Relaxed structures: P213 RuSi(110) on C2/c Nb2O5(001)

2 cells of RuSi(110) on 2 of Nb2O5(001), with [001] along [010]; the film is strained by +3.5% and −4.0% in the plane and −0.4% along its normal. The learned potential PET-MAD placed the film on the substrate, for up to three pairs of terminations. DFT then relaxed up to 6 Å on each side of the interface, with the rest of the substrate held and the rest of the film rigid, and the same atoms of each slab alone.

The interface (28 Nb, 70 O, 56 Ru and 56 Si atoms), relaxed in r2SCAN+rVV10:
210
Lattice="4.868 0 0 0 12.77 0 0 0 56" pbc="T T F"
O 4.671 0.32 6.95
O 2.237 6.705 6.95
O 2.279 1.423 7.897
O 4.713 7.808 7.897
O 0.837 4.542 8.104
O 3.271 10.927 8.104
Nb 3.737 0.073 8.345
Nb 1.303 6.458 8.345
Nb 1.222 2.748 8.694
Nb 3.656 9.133 8.694
O 4.513 1.913 9.251
O 2.079 8.298 9.251
O 2.74 5.799 9.655
O 0.306 12.184 9.655
O 2.129 3 10.194
O 4.563 9.386 10.194
O 2.753 0.402 10.603
O 0.319 6.787 10.603
O 4.367 3.965 11.186
Nb 3.683 5.736 11.215
O 1.933 10.35 11.186
Nb 1.25 12.121 11.215
Nb 3.684 2.138 11.281
Nb 1.25 8.523 11.281
O 0.351 1.166 11.911
O 2.785 7.551 11.911
O 2.153 5.054 12.419
O 4.587 11.439 12.419
O 2.71 2.166 12.779
O 0.276 8.551 12.779
O 4.516 6.043 13.289
O 2.082 12.428 13.289
Nb 1.175 1.456 13.945
O 0.486 3.24 13.941
Nb 1.175 5.024 13.937
Nb 3.609 7.841 13.945
O 2.92 9.625 13.941
Nb 3.609 11.409 13.937
O 4.516 0.438 14.594
O 2.082 6.823 14.594
O 2.71 4.315 15.104
O 0.276 10.7 15.104
O 2.158 1.446 15.456
O 4.592 7.831 15.456
O 0.352 5.323 15.966
O 2.786 11.708 15.966
Nb 3.693 0.736 16.622
O 4.382 2.52 16.618
Nb 3.693 4.304 16.615
Nb 1.259 7.121 16.622
O 1.948 8.905 16.618
Nb 1.259 10.689 16.615
O 2.786 6.103 17.271
O 0.352 12.488 17.271
O 2.158 3.595 17.781
O 4.592 9.98 17.781
O 2.71 0.726 18.133
O 0.276 7.111 18.133
O 4.516 4.603 18.643
O 2.082 10.988 18.643
Nb 1.175 0.016 19.3
O 0.486 1.8 19.296
Nb 1.175 3.584 19.292
Nb 3.609 6.401 19.3
O 2.92 8.185 19.296
Nb 3.609 9.969 19.292
O 2.082 5.382 19.948
O 4.516 11.768 19.948
O 2.699 2.846 20.383
O 0.235 9.272 20.593
O 2.177 0.01 20.792
O 4.584 6.426 20.82
O 0.323 3.891 21.291
O 2.777 10.281 21.357
Nb 3.7 2.787 21.877
Nb 1.268 5.744 21.902
O 4.458 1.057 21.961
O 1.979 7.471 22.016
Nb 3.737 12.015 21.995
Nb 1.239 9.299 22.102
O 2.724 4.643 22.557
O 0.389 11.08 22.716
O 2.215 2.061 23.079
O 0.283 5.752 23.483
O 4.815 8.54 23.479
O 2.771 12.138 23.507
O 4.432 3.183 23.829
O 2.258 9.679 24.034
Nb 3.625 5.034 24.42
Nb 1.046 2.198 24.453
O 0.603 0.393 24.875
Nb 1.508 11.4 24.917
O 2.952 6.856 24.969
Nb 3.8 8.922 24.967
O 2.019 3.826 25.207
O 4.681 10.547 25.345
O 4.293 4.692 26.006
O 2.791 12.331 26.116
Si 3.069 1.187 26.52
Si 2.444 6.959 26.607
Si 1.846 3.541 26.927
Ru 0.595 1.482 27.101
Ru 0.337 7.822 27.228
Si 1.849 9.652 27.154
Ru 4.194 3.936 27.867
Ru 4.164 10.289 27.863
Ru 1.81 11.906 27.98
Ru 1.734 5.476 28.18
Si 4.417 12.457 28.723
Ru 3.02 1.556 28.791
Si 4.309 6.074 28.765
Ru 2.869 7.981 28.764
Si 0.382 2.349 29.328
Si 0.268 8.734 29.38
Si 2.763 3.935 29.8
Si 2.705 10.329 29.752
Si 1.98 0.115 30.378
Si 1.933 6.495 30.418
Ru 0.467 11.073 30.418
Ru 0.43 4.639 30.499
Ru 4.185 0.756 31.221
Ru 4.161 7.147 31.206
Ru 1.76 2.28 31.278
Ru 1.718 8.686 31.275
Ru 2.901 4.763 32.035
Ru 2.901 11.149 32.035
Si 4.383 2.928 32.091
Si 4.383 9.312 32.091
Si 0.287 5.516 32.675
Si 0.287 11.901 32.675
Si 2.717 0.716 33.11
Si 2.717 7.101 33.11
Ru 0.465 1.471 33.749
Si 1.952 3.306 33.694
Ru 0.465 7.856 33.749
Si 1.952 9.691 33.694
Ru 4.168 3.955 34.508
Ru 4.168 10.34 34.508
Ru 1.732 5.471 34.589
Ru 1.732 11.856 34.589
Ru 2.901 1.571 35.348
Ru 2.901 7.956 35.348
Si 4.383 6.12 35.403
Si 4.383 12.505 35.403
Si 0.287 2.324 35.987
Si 0.287 8.709 35.987
Si 2.717 3.908 36.423
Si 2.717 10.293 36.423
Si 1.952 0.113 37.006
Si 1.952 6.498 37.006
Ru 0.465 4.664 37.061
Ru 0.465 11.049 37.061
Ru 4.168 0.762 37.821
Ru 4.168 7.147 37.821
Ru 1.732 2.278 37.902
Ru 1.732 8.663 37.902
Si 4.383 2.928 38.716
Ru 2.901 4.763 38.66
Si 4.383 9.312 38.716
Ru 2.901 11.149 38.66
Si 0.287 5.516 39.3
Si 0.287 11.901 39.3
Si 2.717 0.716 39.735
Si 2.717 7.101 39.735
Si 1.952 3.306 40.319
Si 1.952 9.691 40.319
Ru 0.465 1.471 40.374
Ru 0.465 7.856 40.374
Ru 4.168 3.955 41.133
Ru 4.168 10.34 41.133
Ru 1.732 5.471 41.215
Ru 1.732 11.856 41.215
Ru 2.901 1.571 41.973
Si 4.383 6.12 42.028
Ru 2.901 7.956 41.973
Si 4.383 12.505 42.028
Si 0.287 2.324 42.612
Si 0.287 8.709 42.612
Si 2.717 3.908 43.048
Si 2.717 10.293 43.048
Si 1.952 0.113 43.632
Si 1.952 6.498 43.632
Ru 0.465 4.664 43.687
Ru 0.465 11.049 43.687
Ru 4.177 0.758 44.428
Ru 4.177 7.144 44.428
Ru 1.74 2.286 44.513
Ru 1.74 8.671 44.513
Si 4.39 2.949 45.325
Ru 2.885 4.769 45.276
Si 4.39 9.334 45.325
Ru 2.885 11.154 45.276
Si 0.332 5.468 45.934
Si 0.332 11.852 45.934
Si 2.748 0.757 46.342
Si 2.748 7.142 46.342
Ru 0.487 1.409 46.892
Ru 0.487 7.794 46.892
Si 1.948 3.362 47.071
Si 1.948 9.747 47.071
Ru 4.284 3.905 47.673
Ru 4.284 10.29 47.673
Ru 1.806 5.557 47.846
Ru 1.806 11.942 47.846
Si 4.267 6.113 48.436
Si 4.267 12.498 48.436
Ru 2.864 1.658 48.554
Ru 2.864 8.043 48.554
Si 0.41 2.207 49.095
Si 0.41 8.592 49.095

The strained slab of P213 RuSi(110) alone (56 Ru and 56 Si atoms), relaxed in r2SCAN+rVV10:
112
Lattice="4.868 0 0 0 12.77 0 0 0 35.84" pbc="T T F"
Si 2.836 0.829 6.651
Si 2.836 7.215 6.651
Ru 0.429 1.387 7.25
Si 1.842 3.289 7.255
Ru 0.429 7.772 7.25
Si 1.842 9.674 7.255
Ru 4.213 3.847 7.934
Ru 4.213 10.232 7.934
Ru 1.828 5.482 8.115
Ru 1.828 11.867 8.115
Si 4.332 6.04 8.681
Si 4.332 12.425 8.681
Ru 2.892 1.574 8.907
Ru 2.892 7.959 8.907
Si 0.299 2.261 9.427
Si 0.299 8.646 9.427
Si 2.731 3.908 9.82
Si 2.731 10.293 9.82
Si 1.932 0.062 10.458
Ru 0.426 4.636 10.493
Si 1.932 6.447 10.458
Ru 0.426 11.021 10.493
Ru 4.146 0.726 11.289
Ru 4.146 7.111 11.288
Ru 1.705 2.263 11.362
Ru 1.705 8.648 11.362
Si 4.356 2.897 12.148
Ru 2.873 4.733 12.093
Si 4.356 9.282 12.148
Ru 2.873 11.118 12.093
Si 0.26 5.486 12.732
Si 0.26 11.871 12.732
Si 2.69 0.685 13.168
Si 2.69 7.07 13.168
Ru 0.438 1.441 13.806
Si 1.925 3.275 13.752
Ru 0.438 7.826 13.806
Si 1.925 9.66 13.752
Ru 4.141 3.924 14.566
Ru 1.705 5.44 14.647
Ru 4.141 10.309 14.566
Ru 1.705 11.825 14.647
Ru 2.873 1.54 15.405
Ru 2.873 7.925 15.405
Si 4.356 6.089 15.461
Si 4.356 12.474 15.461
Si 0.26 2.293 16.045
Si 0.26 8.678 16.045
Si 2.69 3.878 16.48
Si 2.69 10.263 16.48
Si 1.925 0.083 17.064
Ru 0.438 4.633 17.119
Si 1.925 6.468 17.064
Ru 0.438 11.018 17.119
Ru 4.141 0.732 17.878
Ru 4.141 7.117 17.878
Ru 1.705 2.248 17.96
Ru 1.705 8.633 17.96
Ru 2.873 4.733 18.718
Ru 2.873 11.118 18.718
Si 4.356 2.897 18.774
Si 4.356 9.282 18.774
Si 0.26 5.486 19.357
Si 0.26 11.871 19.357
Si 2.69 0.685 19.793
Si 2.69 7.07 19.793
Ru 0.438 1.441 20.431
Si 1.925 3.275 20.377
Ru 0.438 7.826 20.431
Si 1.925 9.66 20.377
Ru 4.141 3.924 21.191
Ru 4.141 10.309 21.191
Ru 1.705 5.44 21.272
Ru 1.705 11.825 21.272
Ru 2.873 1.54 22.031
Ru 2.873 7.925 22.031
Si 4.356 6.089 22.086
Si 4.356 12.474 22.086
Si 0.26 2.293 22.67
Si 0.26 8.678 22.67
Si 2.69 3.878 23.106
Si 2.69 10.263 23.106
Si 1.925 0.083 23.689
Ru 0.438 4.633 23.744
Si 1.925 6.468 23.689
Ru 0.438 11.018 23.744
Ru 4.15 0.728 24.485
Ru 4.15 7.113 24.485
Ru 1.713 2.255 24.571
Ru 1.713 8.64 24.571
Ru 2.858 4.738 25.334
Ru 2.858 11.123 25.334
Si 4.362 2.918 25.383
Si 4.362 9.303 25.383
Si 0.305 5.437 25.992
Si 0.305 11.822 25.992
Si 2.721 0.726 26.399
Si 2.721 7.111 26.399
Ru 0.459 1.378 26.95
Ru 0.459 7.763 26.95
Si 1.921 3.331 27.129
Si 1.921 9.716 27.129
Ru 4.256 3.874 27.731
Ru 4.256 10.259 27.731
Ru 1.779 5.527 27.903
Ru 1.779 11.912 27.903
Si 4.24 6.082 28.494
Si 4.24 12.467 28.494
Ru 2.837 1.627 28.612
Ru 2.837 8.012 28.612
Si 0.383 2.176 29.153
Si 0.383 8.561 29.153
